Relaxed structures from a DFT study of one Ar atom in amorphous SiO2 with one OH group to six Si (modelled as Si36O75H6)

They can include metastable forms, forms that only their symmetry keeps from distorting, and reference structures, such as a clean host or a free molecule. Many lattices were held, and may come from another functional. Learned potentials proposed many of the starting structures, and made any amorphous part.

A cell of the film with one added Ar (1 Ar, 6 H, 75 O and 36 Si atoms), relaxed in r2SCAN+rVV10:
118
Lattice="12.1212 -0.1404 -0.359 -0.1419 11.7578 -0.3131 -0.3611 -0.3112 11.8695" pbc="T T T"
O 7.961 0.912 -0.178
O 9.27 9.609 -0.199
O 0.416 0.037 0.018
Si 1.928 0.577 0.194
Si 7.611 4.341 0.204
O 10.508 1.407 0.277
O 8.801 3.327 0.594
O 7.94 5.873 0.571
O 1.773 2.087 0.737
Si 9.002 1.727 0.752
Si 2.222 3.629 0.755
O 6.281 3.786 0.916
O 2.53 11.337 0.927
O 3.452 7.664 1.171
O 3.722 3.616 1.331
Si 9.752 9.272 1.305
O 11.368 9.275 1.346
O 1.283 4.593 1.653
O 9.355 7.767 1.742
Si 5.096 4.181 1.919
Si 8.029 6.855 1.859
O 6.818 7.947 1.891
O 5.026 5.779 2.035
O 8.852 1.245 2.281
O 0.445 7.073 2.254
O 9.122 10.374 2.298
Si 3.962 6.903 2.498
Si 2.107 10.945 2.454
Si 0.225 8.611 2.708
O 1.631 9.41 2.656
Si 1.207 5.747 2.788
O 5.77 10.222 2.788
O 1.029 0.18 3.133
O 8.054 5.858 3.132
O 2.709 6.195 3.234
Si 6.132 8.693 3.151
Si 9.283 0.075 3.324
O 5.415 3.539 3.348
O 3.352 11.143 3.438
O 4.742 7.913 3.492
O 5.607 0.954 3.774
O 11.671 8.497 3.822
Si 4.922 11.205 3.761
O 10.783 0.329 3.878
O 0.345 2.543 4.066
O 0.405 5.171 4.059
H 7.987 6.143 4.051
Si 0.194 0.95 4.265
O 3.31 2.299 4.259
Si 4.933 2.343 4.292
H 7.474 0.657 4.447
O 7.15 8.673 4.402
O 8.256 0.095 4.572
H 2.858 1.868 4.997
Si 0.227 3.87 4.984
O 10.862 3.684 5.287
Si 11.165 8.691 5.333
O 5.059 10.816 5.322
O 9.575 9.043 5.402
O 0.859 0.594 5.706
Si 8.038 8.656 5.736
O 5.496 2.596 5.777
H 5.919 10.703 5.752
O 1.348 3.931 6.153
O 11.434 7.327 6.158
O 7.965 7.117 6.257
Ar 2.777 7.89 6.409
O -0.097 10.014 6.365
O 4.715 5.004 6.691
Si 0.391 11.497 6.728
Si 10.38 4.005 6.794
O 8.929 4.721 6.806
O 7.362 9.661 6.837
Si 4.862 3.421 7.004
H 5.338 5.608 7.12
O 3.38 2.795 7.311
O 11.499 5.014 7.425
O 11.464 0.306 7.524
Si 8.459 6.145 7.456
Si 1.94 3.504 7.593
Si 11.311 6.607 7.602
O 10.367 2.684 7.717
O 1.888 -0.235 7.929
O 9.784 6.796 8.147
O 5.882 3.181 8.229
Si 11.554 1.738 8.275
O 0.89 2.505 8.314
O 7.202 5.977 8.446
Si 7.192 9.782 8.456
O 2.247 4.708 8.64
O 3.549 10.212 8.946
O 7.049 11.343 8.929
O 0.277 7.302 8.996
O 5.854 9.02 8.987
O 8.489 9.058 9.1
Si 2.104 10.9 9.059
H 7.232 5.347 9.189
O 0.926 9.832 9.35
Si 5.655 3.123 9.814
O 11.371 1.522 9.861
Si 4.686 9.635 9.939
O 9.856 11.045 9.899
Si 2.862 4.663 10.136
Si 0.349 8.514 10.066
O 4.27 3.857 10.184
O 10.953 8.635 10.182
Si 9.581 9.482 10.211
O 5.661 1.577 10.266
O 6.918 3.944 10.471
O 2.284 0.215 10.602
Si 6.496 0.231 10.584
O 3.108 6.159 10.663
O 5.335 10.847 10.815
Si 10.919 0.395 10.927
O 4.018 8.564 10.925
O 1.831 3.895 11.114
O 1.377 8.091 11.24
Si 2.892 7.541 11.46

A cell of the film with one added Ar (1 Ar, 6 H, 75 O and 36 Si atoms), relaxed in r2SCAN+rVV10:
118
Lattice="12.1212 -0.1404 -0.359 -0.1419 11.7578 -0.3131 -0.3611 -0.3112 11.8695" pbc="T T T"
O 7.957 0.908 -0.176
O 9.265 9.606 -0.2
O 0.413 0.037 0.02
Si 1.926 0.577 0.195
Si 7.608 4.339 0.206
O 10.504 1.409 0.278
O 8.794 3.323 0.604
O 7.936 5.87 0.574
O 1.769 2.086 0.74
Si 8.998 1.723 0.755
Si 2.222 3.627 0.759
O 6.275 3.785 0.914
O 2.529 11.337 0.926
O 3.45 7.665 1.173
O 3.72 3.613 1.336
Si 9.751 9.267 1.303
O 11.367 9.272 1.339
O 1.283 4.591 1.657
O 9.355 7.762 1.738
Si 5.094 4.181 1.921
Si 8.027 6.854 1.861
O 6.818 7.947 1.892
O 5.023 5.778 2.036
O 8.851 1.238 2.283
O 0.443 7.071 2.254
O 9.123 10.369 2.299
Si 3.96 6.904 2.501
Si 2.106 10.945 2.453
Si 0.224 8.611 2.704
O 1.63 9.409 2.652
Si 1.206 5.746 2.791
O 5.769 10.223 2.786
O 1.028 0.179 3.134
O 8.053 5.859 3.135
O 2.706 6.197 3.237
Si 6.132 8.695 3.151
Si 9.283 0.069 3.326
O 5.417 3.54 3.35
O 3.352 11.144 3.436
O 4.742 7.914 3.492
O 5.608 0.956 3.774
O 11.668 8.502 3.817
Si 4.922 11.207 3.76
O 10.783 0.325 3.879
O 0.341 2.542 4.066
O 0.402 5.17 4.061
H 7.985 6.145 4.053
Si 0.193 0.949 4.265
O 3.311 2.301 4.258
Si 4.934 2.345 4.293
O 7.15 8.677 4.4
H 7.475 0.652 4.45
O 8.256 0.088 4.574
H 2.857 1.872 4.997
Si 0.224 3.868 4.985
O 10.86 3.682 5.29
Si 11.166 8.693 5.329
O 5.06 10.819 5.321
O 9.575 9.039 5.404
O 0.859 0.596 5.707
Si 8.036 8.656 5.736
O 5.495 2.599 5.778
H 5.92 10.703 5.75
O 11.449 7.329 6.149
O 1.346 3.927 6.154
O 7.958 7.117 6.254
O -0.097 10.016 6.362
O 4.713 5.006 6.698
Si 0.389 11.499 6.729
Si 10.379 4.008 6.797
O 8.929 4.725 6.808
O 7.361 9.661 6.837
Si 4.862 3.423 7.006
H 5.342 5.608 7.123
O 3.379 2.797 7.312
O 11.499 5.019 7.422
O 11.46 0.308 7.524
Si 8.461 6.15 7.455
Si 1.938 3.502 7.595
Si 11.315 6.612 7.593
O 10.366 2.688 7.722
O 1.884 -0.234 7.932
O 9.788 6.813 8.13
O 5.883 3.182 8.23
Si 11.552 1.739 8.278
O 0.888 2.504 8.317
O 7.211 5.982 8.454
Si 7.189 9.782 8.456
O 2.244 4.707 8.644
O 3.542 10.206 8.946
O 7.046 11.343 8.93
O 0.28 7.308 8.989
O 5.852 9.02 8.988
O 8.486 9.057 9.099
Si 2.1 10.901 9.061
H 7.244 5.348 9.193
O 0.921 9.835 9.355
Si 5.655 3.123 9.815
O 11.368 1.521 9.863
Si 4.682 9.634 9.939
O 9.854 11.044 9.902
Si 2.861 4.661 10.139
Si 0.346 8.514 10.066
O 4.269 3.857 10.184
O 10.949 8.632 10.182
Si 9.577 9.48 10.211
O 5.66 1.577 10.266
O 6.92 3.941 10.472
O 2.283 0.217 10.604
Si 6.492 0.23 10.584
O 3.106 6.157 10.668
O 5.329 10.848 10.813
Si 10.916 0.394 10.929
Ar 10.675 5.022 10.881
O 4.015 8.563 10.926
O 1.831 3.893 11.118
O 1.373 8.087 11.24
Si 2.89 7.54 11.463

A cell of the film with one added Ar (1 Ar, 6 H, 75 O and 36 Si atoms), relaxed in r2SCAN+rVV10:
118
Lattice="12.1212 -0.1404 -0.359 -0.1419 11.7578 -0.3131 -0.3611 -0.3112 11.8695" pbc="T T T"
O 7.95 0.892 -0.181
O 9.264 9.668 -0.223
O 0.405 0.086 0.06
Si 7.565 4.414 0.081
Si 1.931 0.6 0.187
O 10.471 1.51 0.187
O 7.944 5.941 0.443
O 8.669 3.349 0.574
Si 8.971 1.762 0.722
O 1.805 2.13 0.681
Si 2.182 3.691 0.687
O 6.142 4.025 0.695
O 2.535 11.37 0.929
O 3.53 7.35 1.122
O 3.657 3.767 1.294
Si 9.711 9.324 1.29
O 11.324 9.32 1.363
O 1.199 4.623 1.573
O 9.287 7.822 1.702
Si 7.995 6.865 1.784
Si 5.091 4.112 1.89
O 6.73 7.895 1.892
O 0.368 7.089 2.205
O 8.883 1.285 2.257
O 9.063 10.419 2.274
Si 2.089 10.942 2.44
O 5.034 5.603 2.489
Si 3.929 6.783 2.587
O 1.616 9.395 2.59
Si 1.107 5.75 2.736
Si 0.191 8.625 2.687
O 5.735 10.207 2.897
O 5.568 3.035 2.97
O 8.089 5.808 3.004
O 1.002 0.161 3.12
Si 6.071 8.65 3.169
Si 9.266 0.112 3.319
O 2.586 6.185 3.262
O 4.647 7.92 3.484
O 3.309 11.134 3.456
O 11.668 8.495 3.817
O 10.772 0.313 3.879
H 7.934 6.042 3.926
Si 4.83 11.067 3.947
O 0.261 5.143 3.966
O 0.33 2.513 4.066
O 3.357 2.324 4.156
O 5.599 0.81 4.267
Si 0.185 0.918 4.271
Si 4.975 2.31 4.268
O 7.117 8.582 4.4
H 7.395 0.539 4.483
O 8.279 0.147 4.587
Si 0.149 3.866 4.93
H 2.855 2.234 4.977
O 10.804 3.658 5.269
Si 11.143 8.659 5.328
O 9.547 8.995 5.399
O 4.837 10.434 5.43
O 5.502 3.069 5.579
O 0.854 0.537 5.702
Si 8.012 8.589 5.731
H 5.663 10.313 5.922
O 1.3 3.979 6.068
O 11.431 7.293 6.146
O 7.959 7.05 6.242
O -0.122 9.97 6.381
Si 0.397 11.445 6.729
Si 10.358 3.967 6.791
O 8.9 4.663 6.845
O 7.31 9.568 6.849
Si 4.871 3.598 6.958
O 4.734 5.207 7
O 3.387 2.914 7.13
O 11.48 4.983 7.403
H 5.45 5.707 7.428
O 11.483 0.269 7.529
Si 1.92 3.535 7.492
Si 8.448 6.105 7.459
Si 11.3 6.577 7.593
O 1.75 11.438 7.623
O 10.384 2.642 7.704
O 5.875 3.08 8.118
O 9.773 6.77 8.133
Si 11.596 1.716 8.241
O 0.92 2.476 8.202
O 7.188 5.971 8.455
Si 7.195 9.73 8.475
O 2.197 4.714 8.565
O 7.043 11.296 8.927
O 0.257 7.264 9.002
O 3.557 10.145 8.984
O 5.879 8.969 9.067
O 8.535 9.054 9.082
Si 2.112 10.842 9.078
H 7.209 5.327 9.19
O 0.952 9.771 9.411
Si 5.657 3.086 9.709
O 11.453 1.527 9.834
O 9.903 11.055 9.873
O 4.245 3.795 10.035
Si 2.869 4.657 10.034
Si 4.693 9.596 9.997
Si 0.364 8.447 10.104
O 5.686 1.562 10.227
O 10.972 8.615 10.224
Si 9.615 9.495 10.202
O 6.919 3.948 10.339
O 3.193 6.157 10.512
O 2.277 0.191 10.592
Si 6.496 0.208 10.573
Ar 10.614 4.9 10.792
O 5.327 10.845 10.83
Si 10.931 0.434 10.906
O 1.821 3.952 11.045
O 4.025 8.554 11.023
O 1.401 7.974 11.261
Si 2.934 7.44 11.453

A cell of the film with one added Ar (1 Ar, 6 H, 75 O and 36 Si atoms), relaxed in r2SCAN+rVV10:
118
Lattice="12.1212 -0.1404 -0.359 -0.1419 11.7578 -0.3131 -0.3611 -0.3112 11.8695" pbc="T T T"
O 9.317 9.794 -0.227
O 7.909 0.894 -0.142
O 0.482 0.229 0.033
Si 2.031 0.663 0.149
O 10.476 1.507 0.131
Si 7.487 4.348 0.265
O 8.722 3.344 0.509
Si 2.199 3.793 0.573
O 7.861 5.879 0.588
Si 8.991 1.756 0.697
O 2.056 2.192 0.681
O 3.724 4.173 0.916
O 2.569 11.374 0.878
O 3.544 7.438 1.139
O 6.295 3.771 1.176
Si 9.725 9.359 1.274
O 11.337 9.358 1.373
O 1.235 4.637 1.558
O 9.302 7.836 1.593
Si 4.955 4.196 1.94
Si 8.029 6.881 1.852
O 6.775 7.914 1.959
O 8.954 1.29 2.238
O 0.41 7.125 2.167
O 9.063 10.41 2.3
Si 2.141 10.957 2.399
O 5.09 5.705 2.478
Si 3.961 6.867 2.592
O 1.62 9.431 2.593
Si 1.154 5.789 2.699
Si 0.205 8.647 2.681
O 5.881 10.246 2.912
O 1.101 0.223 3.108
O 4.689 3.164 3.111
O 8.226 5.923 3.138
O 2.628 6.22 3.241
Si 6.118 8.681 3.219
Si 9.319 0.12 3.309
O 3.414 11.074 3.354
O 4.657 8.01 3.499
O 10.84 0.271 3.843
O 11.673 8.466 3.81
O 0.322 5.183 3.928
Si 4.926 11.147 3.864
H 8.029 6.19 4.043
O 5.629 0.917 4.066
O 0.289 2.539 4.059
Si 0.239 0.94 4.253
H 7.477 0.668 4.442
Si 4.75 2.249 4.409
O 7.119 8.562 4.479
O 8.331 0.222 4.579
O 3.206 1.879 4.7
Si 0.158 3.916 4.889
O 10.789 3.846 5.175
Si 11.159 8.657 5.323
O 9.565 9.006 5.409
O 4.924 10.651 5.404
H 2.938 1.453 5.524
O 5.495 3.012 5.62
O 0.887 0.545 5.695
Si 8.04 8.6 5.79
H 5.752 10.516 5.888
O 1.275 3.999 6.059
O 11.427 7.307 6.172
O 8.002 7.073 6.342
O -0.082 9.966 6.349
Si 10.42 4.024 6.732
Si 0.461 11.427 6.712
O 8.944 4.665 6.916
O 4.878 5.265 6.931
O 7.348 9.612 6.879
Si 4.922 3.652 6.988
O 3.43 3.024 7.187
O 11.521 5.011 7.421
O 10.573 2.615 7.478
Si 1.945 3.605 7.466
H 5.543 5.746 7.452
Si 8.494 6.106 7.543
O 11.598 0.246 7.574
Si 11.334 6.6 7.625
O 1.842 11.405 7.565
Si 11.713 1.734 8.193
O 1.053 2.476 8.215
O 5.859 3.161 8.217
O 9.821 6.768 8.215
O 2.156 4.836 8.501
O 7.233 5.965 8.537
Si 7.216 9.752 8.503
O 0.301 7.309 9.012
O 3.594 10.119 8.973
Si 2.168 10.854 9.049
O 7.011 11.307 8.964
O 5.92 8.953 9.084
O 8.571 9.098 9.098
Ar 8.512 2.205 9.217
H 7.208 5.35 9.292
O 0.976 9.823 9.405
O 11.48 1.62 9.787
Si 5.505 3.086 9.789
O 9.999 11.095 9.806
O 4.041 3.71 10.017
Si 2.742 4.685 9.999
Si 4.72 9.575 9.996
Si 0.396 8.498 10.106
O 11.007 8.659 10.235
Si 9.666 9.56 10.194
O 5.595 1.546 10.269
O 2.349 0.227 10.54
Si 6.453 0.214 10.611
O 6.608 4.007 10.582
O 3.142 6.137 10.556
Si 10.984 0.501 10.848
O 1.599 3.998 10.927
O 5.312 10.822 10.859
O 4.063 8.514 10.998
O 1.426 8.034 11.268
Si 2.939 7.454 11.46

A cell of the film (6 H, 75 O and 36 Si atoms), relaxed in r2SCAN+rVV10:
117
Lattice="12.1212 -0.1404 -0.359 -0.1419 11.7578 -0.3131 -0.3611 -0.3112 11.8695" pbc="T T T"
O 7.964 0.907 -0.165
O 9.287 9.692 -0.212
O 0.423 0.104 0.067
Si 7.582 4.432 0.089
Si 1.951 0.613 0.198
O 10.488 1.519 0.198
O 7.962 5.958 0.45
O 8.692 3.368 0.571
Si 8.988 1.78 0.731
O 1.833 2.142 0.693
Si 2.196 3.707 0.692
O 6.162 4.039 0.707
O 2.549 11.379 0.941
O 3.547 7.372 1.131
O 3.671 3.8 1.298
Si 9.726 9.346 1.303
O 11.339 9.341 1.387
O 1.206 4.637 1.574
O 9.299 7.845 1.71
Si 8.012 6.882 1.793
Si 5.106 4.134 1.897
O 6.745 7.908 1.908
O 0.385 7.107 2.212
O 8.901 1.311 2.269
O 9.072 10.441 2.284
O 5.055 5.626 2.495
Si 2.105 10.956 2.454
Si 3.944 6.8 2.595
O 1.63 9.41 2.612
Si 1.121 5.764 2.738
Si 0.205 8.638 2.705
O 5.757 10.221 2.915
O 5.576 3.058 2.98
O 8.112 5.823 3.011
O 1.021 0.178 3.132
Si 6.086 8.662 3.185
Si 9.281 0.135 3.329
O 2.602 6.195 3.263
O 4.657 7.938 3.495
O 3.327 11.147 3.467
O 11.685 8.492 3.837
O 10.788 0.328 3.887
H 7.956 6.055 3.934
O 0.277 5.159 3.971
Si 4.849 11.085 3.958
O 0.345 2.529 4.076
O 3.37 2.337 4.164
O 5.615 0.828 4.268
Si 0.201 0.935 4.281
Si 4.988 2.326 4.276
O 7.128 8.589 4.418
H 7.409 0.562 4.491
O 8.295 0.173 4.598
Si 0.163 3.884 4.938
H 2.867 2.226 4.982
O 10.817 3.679 5.274
Si 11.155 8.673 5.345
O 9.562 9.023 5.403
O 4.856 10.463 5.446
O 5.515 3.081 5.589
O 0.869 0.555 5.713
Si 8.03 8.61 5.745
H 5.683 10.338 5.935
O 1.313 3.998 6.077
O 11.42 7.313 6.18
O 7.994 7.075 6.267
O -0.101 9.983 6.388
Si 0.416 11.46 6.739
Si 10.371 3.981 6.798
O 8.913 4.678 6.854
O 7.328 9.592 6.86
Si 4.885 3.61 6.969
O 4.754 5.219 7.015
O 3.399 2.927 7.139
O 11.493 4.993 7.418
H 5.472 5.712 7.449
O 11.502 0.28 7.542
Si 1.934 3.552 7.499
Si 8.462 6.116 7.48
Si 11.307 6.585 7.622
O 1.77 11.455 7.631
O 10.397 2.651 7.703
O 5.887 3.088 8.129
Si 11.61 1.73 8.247
O 0.933 2.492 8.208
O 9.784 6.759 8.183
O 7.19 5.98 8.46
Si 7.215 9.75 8.486
O 2.212 4.73 8.572
O 7.062 11.316 8.941
O 0.27 7.272 9.025
O 3.574 10.157 8.991
O 5.899 8.987 9.075
O 8.555 9.072 9.091
Si 2.13 10.855 9.085
H 7.207 5.34 9.199
O 0.968 9.784 9.411
Si 5.669 3.102 9.72
O 11.466 1.548 9.842
O 9.923 11.073 9.877
O 4.257 3.811 10.046
Si 2.881 4.672 10.042
Si 4.711 9.611 10.004
Si 0.382 8.464 10.115
O 5.701 1.579 10.243
O 10.991 8.636 10.236
Si 9.635 9.515 10.211
O 6.93 3.968 10.347
O 3.202 6.17 10.524
O 2.297 0.199 10.602
Si 6.511 0.225 10.586
O 5.341 10.86 10.839
Si 10.948 0.451 10.914
O 1.83 3.962 11.048
O 4.048 8.565 11.029
O 1.423 8 11.272
Si 2.953 7.457 11.462

A cell of the film (6 H, 75 O and 36 Si atoms), relaxed in r2SCAN+rVV10:
117
Lattice="11.6697 0.0801 -0.1627 0.0801 11.7104 -0.3259 -0.1618 -0.3244 12.2447" pbc="T T T"
O 9.539 11.676 -0.373
O 7.981 6.915 -0.188
O 1.988 2.814 -0.081
Si 1.957 4.406 0.163
O 1.611 8.52 0.174
Si 1.678 1.273 0.259
O 0.105 1.041 0.361
Si 5.334 2.57 0.479
O 9.568 2.527 0.564
O 4.83 1.039 0.743
O 6.929 2.646 0.679
Si 10.288 1.077 0.798
Si 8.264 7.067 1.388
O 4.599 3.523 1.545
O 2.372 0.816 1.652
O 2.211 4.713 1.726
O 9.669 6.304 1.727
Si 1.28 8.587 1.764
O 4.252 10.617 1.845
Si 3.924 0.477 1.986
O 8.455 8.582 1.978
O 0.323 9.867 2.016
O 0.527 7.192 2.141
O 6.995 6.396 2.168
O 10.33 0.779 2.382
Si 3.645 4.478 2.438
O 4.39 5.88 2.595
O 5.253 8.338 2.633
Si 10.885 6.727 2.736
O 2.633 8.707 2.654
H 0.404 10.418 2.807
Si 4.072 9.401 2.901
Si 5.644 6.805 2.964
O 4.314 1.231 3.34
Si 9.002 8.816 3.503
O 11.255 5.429 3.605
O 10.34 7.921 3.698
O 3.367 3.716 3.825
Si 10.725 1.274 3.862
O 11.075 2.851 3.852
O 9.284 10.344 3.89
Si 3.836 2.3 4.439
O 4.2 9.948 4.428
O 0.397 0.37 4.495
O 7.901 8.276 4.539
Si 10.731 4.255 4.56
O 5.886 6.618 4.558
O 7.059 -0.026 4.932
O 9.531 1.038 4.929
O 9.133 4.355 4.9
Si 8.691 11.443 4.936
O 2.598 1.7 5.269
O 5.149 2.535 5.323
Si 6.997 7.358 5.477
H 6.355 0.076 5.586
Si 1.46 0.651 5.702
O 2.23 10.959 5.81
Si 3.763 10.417 5.912
O 11.499 4.381 5.985
O 7.857 6.239 6.244
Si 8.329 4.706 6.271
O 7.1 3.719 6.548
O 6.321 8.328 6.548
O 8.896 11.002 6.49
Si 5.557 3.292 6.674
O 4.621 -0.049 6.761
O 4.583 4.579 6.828
O 0.676 1.338 6.92
O 3.939 9.223 6.994
O 9.36 4.587 7.527
Si 10.983 4.585 7.504
Si 5.168 8.38 7.664
O 11.113 10.306 7.722
Si 9.803 11.257 7.803
O 5.378 2.226 7.881
O 2.388 5.749 7.869
O 1.081 8.129 7.883
Si 3.978 5.473 8.029
O 10.157 1.113 8.139
O 11.494 5.958 8.145
O 4.679 6.912 8.079
Si 4.784 0.761 8.188
Si -0.044 1.691 8.313
O 11.515 3.36 8.407
Si 1.227 6.65 8.54
Si 0.648 9.485 8.667
O 1.934 10.462 8.728
O 3.359 0.876 8.95
O 5.82 9.056 8.963
O 5.803 -0.044 9.132
H 8.214 5.598 9.06
O 9.042 10.965 9.187
O 4.258 4.583 9.335
O 0.817 1.126 9.54
O 7.389 5.78 9.532
Si 2.123 0.186 9.727
Si 5.814 10.402 9.84
O 1.46 6.853 10.134
O 0.21 9.129 10.192
O 4.444 10.329 10.673
O 7.984 1.387 10.778
O 7.09 10.593 10.815
Si 8.327 -0.212 10.899
Si 4.432 4.337 10.901
Si 7.257 5.408 11.097
Si 0.566 7.828 11.109
O 4.771 2.765 11.231
H -0.059 4.284 11.193
O 2.226 0.084 11.336
O 8.079 4.022 11.39
O 5.678 5.217 11.447
O 10.816 7.25 11.36
H 4.301 11.003 11.352
O 3.037 4.741 11.604
H 10.888 6.413 11.847
Si 8.06 2.514 11.957
O 0.345 4.673 11.981

A cell of the film with one added Ar (1 Ar, 6 H, 75 O and 36 Si atoms), relaxed in r2SCAN+rVV10:
118
Lattice="11.6697 0.0801 -0.1627 0.0801 11.7104 -0.3259 -0.1618 -0.3244 12.2447" pbc="T T T"
O 9.54 11.677 -0.373
O 7.985 6.923 -0.193
O 1.985 2.807 -0.077
Si 1.96 4.401 0.152
O 1.569 8.568 0.182
Si 1.686 1.263 0.262
O 0.115 1.021 0.378
Si 5.353 2.563 0.474
O 9.587 2.531 0.551
O 4.853 1.032 0.734
O 6.947 2.649 0.678
Si 10.292 1.076 0.8
Si 8.275 7.076 1.381
O 4.604 3.511 1.533
O 2.394 0.803 1.647
O 2.223 4.72 1.712
O 9.684 6.317 1.71
Si 1.267 8.612 1.776
O 4.296 10.618 1.842
Si 3.95 0.475 1.98
O 8.461 8.588 1.978
O 0.297 9.873 2.065
O 7.013 6.398 2.165
O 0.537 7.203 2.155
O 10.314 0.79 2.386
Si 3.655 4.474 2.422
O 4.411 5.871 2.571
O 5.259 8.33 2.636
O 2.641 8.742 2.624
Si 10.889 6.731 2.735
Si 4.088 9.405 2.893
H 0.396 10.428 2.851
Si 5.658 6.797 2.957
O 4.333 1.234 3.332
Si 9.002 8.816 3.506
O 11.244 5.423 3.596
O 10.336 7.914 3.705
O 3.373 3.717 3.811
Si 10.715 1.277 3.867
O 11.071 2.851 3.869
O 9.286 10.343 3.895
Si 3.84 2.301 4.427
O 4.203 9.946 4.423
O 0.386 0.368 4.494
O 5.898 6.598 4.55
O 7.896 8.279 4.538
Si 10.722 4.26 4.564
O 7.053 -0.033 4.928
O 9.521 1.038 4.935
O 9.125 4.355 4.905
Si 8.684 11.44 4.938
Ar 2.33 6.772 5.038
O 2.596 1.698 5.244
O 5.144 2.542 5.321
Si 6.995 7.354 5.473
H 6.346 0.073 5.579
Si 1.459 0.653 5.691
O 2.228 10.96 5.798
Si 3.762 10.421 5.903
O 11.492 4.406 5.989
O 7.862 6.248 6.25
Si 8.321 4.71 6.277
O 6.302 8.32 6.536
O 8.885 10.998 6.492
O 7.083 3.736 6.554
O 4.62 -0.042 6.746
Si 5.541 3.299 6.675
O 4.554 4.578 6.827
O 0.686 1.346 6.913
O 3.932 9.238 6.995
O 9.35 4.581 7.532
Si 10.974 4.586 7.511
Si 5.155 8.381 7.657
O 11.112 10.29 7.702
Si 9.806 11.249 7.795
O 5.366 2.228 7.878
O 1.085 8.108 7.908
Si 3.973 5.466 8.046
O 2.373 5.703 7.96
O 10.165 1.104 8.124
O 4.646 6.918 8.066
Si 4.783 0.758 8.178
O 11.476 5.953 8.171
Si -0.039 1.688 8.305
O 11.511 3.355 8.402
Si 1.212 6.635 8.585
Si 0.637 9.473 8.667
O 1.923 10.449 8.733
O 3.358 0.858 8.943
O 5.819 9.049 8.955
O 5.808 -0.05 9.114
H 8.195 5.601 9.058
O 9.057 10.966 9.187
O 4.32 4.581 9.338
O 0.819 1.12 9.532
O 7.373 5.781 9.536
Si 2.121 0.176 9.724
Si 5.82 10.399 9.827
O 1.424 6.856 10.177
O 0.172 9.133 10.188
O 4.45 10.332 10.662
O 7.99 1.389 10.773
O 7.095 10.593 10.801
Si 8.333 -0.211 10.895
Si 4.45 4.327 10.905
Si 7.259 5.41 11.102
Si 0.525 7.848 11.127
O 4.79 2.754 11.226
H -0.058 4.302 11.185
O 2.227 0.079 11.332
H 4.315 11.004 11.344
O 8.091 4.027 11.386
O 10.778 7.268 11.387
O 5.686 5.208 11.475
O 3.039 4.722 11.58
H 10.848 6.433 11.875
Si 8.074 2.518 11.95
O 0.349 4.675 11.979

A cell of the film with one added Ar (1 Ar, 6 H, 75 O and 36 Si atoms), relaxed in r2SCAN+rVV10:
118
Lattice="11.6697 0.0801 -0.1627 0.0801 11.7104 -0.3259 -0.1618 -0.3244 12.2447" pbc="T T T"
O 9.511 11.692 -0.373
O 7.94 6.941 -0.23
O 1.948 2.802 -0.017
Si 1.913 4.393 0.208
O 1.646 8.55 0.168
Si 1.675 1.245 0.267
O 0.102 1.002 0.354
O 9.593 2.547 0.534
Si 5.325 2.567 0.489
O 4.821 1.037 0.74
O 6.922 2.63 0.695
Si 10.284 1.076 0.79
Si 8.264 7.087 1.344
O 4.601 3.514 1.566
O 9.681 6.33 1.65
O 2.369 0.764 1.651
O 2.214 4.696 1.767
Si 1.302 8.604 1.757
O 4.286 10.617 1.854
Si 3.931 0.47 1.99
O 8.451 8.595 1.951
O 0.342 9.881 2.016
O 7.014 6.397 2.143
O 0.545 7.209 2.126
O 10.32 0.795 2.375
Si 3.657 4.477 2.457
O 4.401 5.884 2.567
O 5.272 8.336 2.611
Si 10.887 6.736 2.682
O 2.651 8.72 2.656
H 0.439 10.44 2.8
Si 5.659 6.803 2.938
Si 4.098 9.399 2.903
O 4.31 1.241 3.337
O 11.234 5.413 3.524
Si 8.998 8.816 3.48
O 10.329 7.908 3.663
O 11.104 2.846 3.848
Si 10.739 1.274 3.855
O 3.403 3.735 3.859
O 9.292 10.339 3.882
O 4.24 9.937 4.432
O 0.411 0.359 4.47
Si 3.847 2.301 4.452
Si 10.741 4.264 4.524
O 5.889 6.611 4.532
O 7.896 8.277 4.515
O 7.073 -0.03 4.917
O 9.549 1.034 4.924
O 9.144 4.333 4.871
Si 8.705 11.441 4.928
O 2.6 1.698 5.264
O 5.157 2.516 5.345
Si 7.001 7.347 5.451
H 6.374 0.111 5.569
Si 1.471 0.632 5.684
O 2.247 10.939 5.777
O 11.516 4.447 5.937
Si 3.781 10.407 5.91
Si 8.349 4.693 6.245
O 7.863 6.22 6.197
O 7.125 3.704 6.54
O 6.331 8.306 6.535
O 8.905 11.01 6.486
Si 5.58 3.287 6.686
O 4.619 -0.049 6.774
O 0.679 1.296 6.907
O 4.613 4.576 6.853
O 3.955 9.213 6.992
O 9.386 4.6 7.497
Si 11.012 4.614 7.469
Si 5.187 8.371 7.659
O 11.131 10.361 7.731
O 2.409 5.788 7.838
Si 9.808 11.296 7.796
O 5.408 2.222 7.895
O 1.08 8.161 7.874
Si 3.987 5.479 8.038
O 10.149 1.155 8.116
O 11.523 5.978 8.123
O 4.709 6.908 8.099
Si 4.78 0.77 8.195
Si -0.039 1.705 8.286
O 11.561 3.374 8.331
Si 1.246 6.678 8.524
Ar 9.074 8.001 8.563
Si 0.666 9.521 8.658
O 1.957 10.495 8.702
O 3.351 0.924 8.943
O 5.851 9.059 8.947
H 8.123 5.509 9.065
O 5.771 -0.04 9.161
O 9.042 11.024 9.181
O 4.212 4.593 9.358
O 0.8 1.141 9.533
O 7.286 5.671 9.523
Si 2.118 0.22 9.71
Si 5.806 10.389 9.845
O 1.501 6.89 10.115
O 0.253 9.177 10.194
O 4.439 10.265 10.678
O 7.958 1.408 10.782
O 7.088 10.593 10.809
Si 8.308 -0.19 10.893
Si 4.371 4.345 10.925
Si 7.192 5.4 11.111
Si 0.61 7.864 11.094
O 2.239 0.104 11.319
O 4.737 2.777 11.253
O 10.872 7.26 11.341
H 4.243 10.946 11.335
O 8.047 4.042 11.446
O 5.617 5.224 11.487
O 2.961 4.737 11.615
H 10.98 6.362 11.698
Si 8.046 2.521 11.97
H 11.22 4.095 11.956
O 0.287 4.638 12.026
